Relaxed surfaces of Sc3C2F (Cmcm)

Miller indices refer to the conventional cell with roughly a = 4.6 Å, b = 14.1 Å, c = 4.6 Å. A slab's termination, or an adsorbate's site, needn't be the most stable one. Unless it was free, the lattice is the bulk crystal's, which may come from another functional.

A (010) slab with F3Sc3 beyond the crystal's formula (10 C, 8 F and 18 Sc atoms), relaxed in PBEsol:
36
Lattice="4.5854 0 0 0 9.1701 0 0 0 24.6926" pbc="T T F"
C 2.293 1.154 7.729
F 0 3.295 7.667
F 0 8.184 7.654
Sc 0 1.155 7.767
Sc 2.293 3.309 7.809
Sc 2.293 8.169 7.795
C 2.293 3.476 9.898
C 2.293 7.986 9.883
F 0 1.149 9.959
Sc 2.293 1.151 10.076
F 0 5.731 10.107
Sc 0 7.964 10.142
Sc 0 3.499 10.164
Sc 2.293 5.732 10.184
Sc 2.293 3.43 12.25
Sc 2.293 8.034 12.227
C 0 3.441 12.335
C 0 8.023 12.316
C 2.293 1.144 12.358
Sc 0 1.155 12.443
C 2.293 5.732 12.377
Sc 0 5.721 12.465
Sc 2.293 1.086 14.529
Sc 0 8.024 14.509
Sc 0 3.434 14.617
Sc 2.293 5.791 14.55
F 2.293 8.025 14.586
F 2.293 3.436 14.733
C 0 1.109 14.795
C 0 5.769 14.809
Sc 0 1.276 16.884
Sc 2.293 3.43 16.926
Sc 0 5.586 16.897
F 2.293 1.29 17.026
C 0 3.431 16.964
F 2.293 5.572 17.039

A (010) slab (8 C, 4 F and 12 Sc atoms), relaxed in PBEsol:
24
Lattice="4.5854 0 0 0 4.5851 0 0 0 26.8105" pbc="T T F"
F 2.293 1.146 7.506
C 0 3.439 7.523
Sc 0 1.146 7.674
Sc 2.293 3.439 7.683
Sc 0 3.439 9.756
C 0 1.146 9.892
C 2.293 3.439 9.865
Sc 2.293 1.146 10.026
Sc 0 1.146 12.052
Sc 2.293 3.439 12.247
C 2.293 1.146 12.29
F 0 3.439 12.273
F 0 1.146 14.537
C 2.293 3.439 14.52
Sc 2.293 1.146 14.564
Sc 0 3.439 14.758
Sc 2.293 3.439 16.784
C 2.293 1.146 16.946
C 0 3.439 16.918
Sc 0 1.146 17.055
Sc 2.293 1.146 19.127
Sc 0 3.439 19.136
C 0 1.146 19.288
F 2.293 3.439 19.304

A (010) slab with F4Sc2 beyond the crystal's formula (16 C, 12 F and 26 Sc atoms), relaxed in PBEsol:
54
Lattice="4.5851 0 0 0 9.1708 0 0 0 31.337" pbc="T T F"
F 3.439 0.308 7.689
Sc 3.439 2.293 7.709
F 3.439 4.277 7.689
C 3.439 2.293 9.757
F 1.146 4.617 9.801
Sc 3.439 4.659 9.826
C 3.439 6.878 9.834
F 1.146 9.139 9.801
Sc 3.439 9.097 9.826
Sc 1.146 2.293 9.994
Sc 1.146 6.878 9.957
Sc 3.439 2.293 12.021
Sc 3.439 6.878 12.034
C 3.439 0.011 12.123
C 3.439 4.574 12.123
C 1.146 2.293 12.153
C 1.146 6.878 12.164
Sc 1.146 0.002 12.282
Sc 1.146 4.584 12.282
Sc 1.146 2.293 14.332
Sc 1.146 6.878 14.318
Sc 3.439 0.002 14.505
F 3.439 2.293 14.549
Sc 3.439 4.583 14.505
F 3.439 6.878 14.54
C 1.146 0.003 14.555
C 1.146 4.582 14.555
Sc 1.146 0.002 16.832
C 3.439 0.003 16.782
F 1.146 2.293 16.788
Sc 1.146 4.583 16.832
C 3.439 4.582 16.782
F 1.146 6.878 16.797
Sc 3.439 2.293 17.005
Sc 3.439 6.878 17.019
Sc 3.439 0.002 19.055
Sc 3.439 4.584 19.055
C 1.146 0.011 19.214
C 3.439 2.293 19.184
C 1.146 4.574 19.214
C 3.439 6.878 19.173
Sc 1.146 2.293 19.316
Sc 1.146 6.878 19.303
Sc 3.439 2.293 21.343
Sc 3.439 6.878 21.38
F 3.439 4.617 21.536
Sc 1.146 4.659 21.511
C 1.146 6.878 21.503
Sc 1.146 9.097 21.511
F 3.439 9.139 21.536
C 1.146 2.293 21.58
F 1.146 0.308 23.648
Sc 1.146 2.293 23.628
F 1.146 4.277 23.648

A (010) slab with FSc3 beyond the crystal's formula (14 C, 8 F and 24 Sc atoms), relaxed in PBEsol:
46
Lattice="6.4845 0 0 -0.0005 6.4845 0 0 0 26.8105" pbc="T T F"
C 2.432 2.432 7.544
F 5.674 2.432 7.494
F 2.431 5.674 7.494
Sc 0.887 0.887 7.746
Sc 3.983 0.881 7.721
Sc 0.88 3.983 7.721
Sc 3.976 3.976 7.745
C 4.063 0.801 9.82
C 0.8 4.063 9.82
Sc 5.674 5.674 9.787
C 0.806 0.806 9.896
Sc 2.431 2.432 9.857
C 4.057 4.058 9.896
Sc 5.674 2.432 10.026
Sc 2.431 5.674 10.026
Sc 0.802 0.802 12.087
Sc 4.061 4.061 12.086
F 2.431 2.431 12.239
Sc 4.056 0.808 12.264
C 5.674 2.431 12.282
Sc 0.807 4.056 12.264
C 2.431 5.674 12.282
F 5.674 5.674 12.254
C 4.052 0.811 14.528
Sc 5.671 2.434 14.547
C 0.811 4.052 14.528
Sc 2.434 5.671 14.547
F 0.811 0.811 14.572
F 4.052 4.052 14.556
Sc 2.44 2.44 14.724
Sc 5.665 5.666 14.724
Sc 4.053 0.811 16.785
Sc 0.81 4.053 16.785
C 2.436 2.436 16.914
C 5.669 5.669 16.915
Sc 0.811 0.811 16.953
C 5.664 2.442 16.991
Sc 4.052 4.053 17.023
C 2.441 5.664 16.991
Sc 2.355 2.355 19.065
Sc 5.744 2.362 19.089
Sc 2.361 5.744 19.089
Sc 5.75 5.75 19.065
C 0.81 0.811 19.266
F 4.053 0.81 19.317
F 0.81 4.053 19.317

A (010) slab with FSc3 beyond the crystal's formula (14 C, 8 F and 24 Sc atoms), relaxed in PBEsol:
46
Lattice="6.4845 0 0 -0.0005 6.4845 0 0 0 26.8105" pbc="T T F"
Sc 4.055 0.813 7.518
C 2.457 2.411 7.506
F 5.676 2.434 7.475
F 2.433 5.675 7.474
C 5.652 5.699 7.506
Sc 0.813 0.813 7.667
Sc 0.813 4.056 7.662
Sc 4.055 4.056 7.667
Sc 2.396 2.472 9.731
Sc 5.714 5.638 9.731
C 0.812 4.055 9.847
C 0.813 0.813 9.866
C 4.055 4.055 9.866
Sc 5.731 2.489 10.007
Sc 2.38 5.623 10.012
Sc 0.815 0.809 12.05
Sc 4.051 4.058 12.05
Sc 0.819 4.061 12.248
F 2.441 2.425 12.257
C 5.662 2.42 12.258
C 2.444 5.686 12.269
F 5.667 5.684 12.257
Sc 4.045 0.803 12.355
Sc 5.681 2.439 14.455
C 0.798 4.04 14.542
F 0.801 0.817 14.553
C 4.065 0.822 14.553
F 4.059 4.043 14.553
Sc 2.423 5.666 14.562
Sc 2.427 2.434 14.761
Sc 5.675 5.669 14.761
Sc 3.995 0.753 16.803
Sc 0.861 4.104 16.799
C 2.429 2.429 16.945
C 5.671 5.672 16.945
C 2.43 5.672 16.963
Sc 0.846 0.77 17.079
Sc 4.012 4.089 17.079
Sc 2.429 2.43 19.143
Sc 2.428 5.671 19.149
Sc 5.671 5.671 19.143
C 0.785 0.832 19.305
F 4.05 0.808 19.336
Sc 5.672 2.43 19.292
C 4.074 4.027 19.305
F 0.809 4.051 19.337
